Relaxed point defects in RaN8Hf8C2 (P2/m)

Each is one defect in a periodic cell, named by the atoms that it adds and removes. Nearby atoms may have rearranged, and its site needn't be the most stable one. Unless it was free, the lattice is the bulk crystal's, which may come from another functional.

One interstitial He atom (C4HeHf16N16Ra2), relaxed in r2SCAN with the lattice free:
39
Lattice="5.5992 3.2401 -0.3925 0 6.4803 0 14.1445 0 13.733" pbc="T T T"
N 5.805 4.837 1.821
N 5.8 8.084 1.818
N 2.997 6.463 2.017
N 3.009 3.231 2.102
Hf 6.818 6.465 2.721
Hf 6.809 3.226 2.82
Hf 3.994 1.618 2.919
Hf 3.994 4.831 2.927
N 7.831 4.836 4.095
N 7.831 8.092 4.097
N 5.047 3.224 4.292
N 5.039 6.465 4.304
Hf 8.866 3.225 5.387
Hf 8.861 6.464 5.383
Hf 6.058 1.6 5.583
Hf 6.058 4.848 5.584
C 9.886 4.844 6.615
C 9.886 8.085 6.615
C 7.087 3.224 6.813
C 7.086 6.464 6.81
Hf 13.713 4.848 7.646
Hf 13.714 8.081 7.647
Hf 10.906 3.225 7.843
Hf 10.911 6.464 7.847
N 14.725 3.224 8.938
N 14.733 6.465 8.927
N 11.941 1.612 9.133
N 11.941 4.836 9.135
Hf 15.778 4.831 10.303
Hf 15.777 8.098 10.311
Hf 12.962 3.226 10.41
Hf 12.954 6.465 10.509
N 16.763 3.231 11.128
N 16.775 6.463 11.213
N 13.971 1.604 11.412
N 13.967 4.837 11.409
Ra 18.839 6.39 13.391
He 16.958 2.114 13.482
Ra 15.077 6.39 13.572
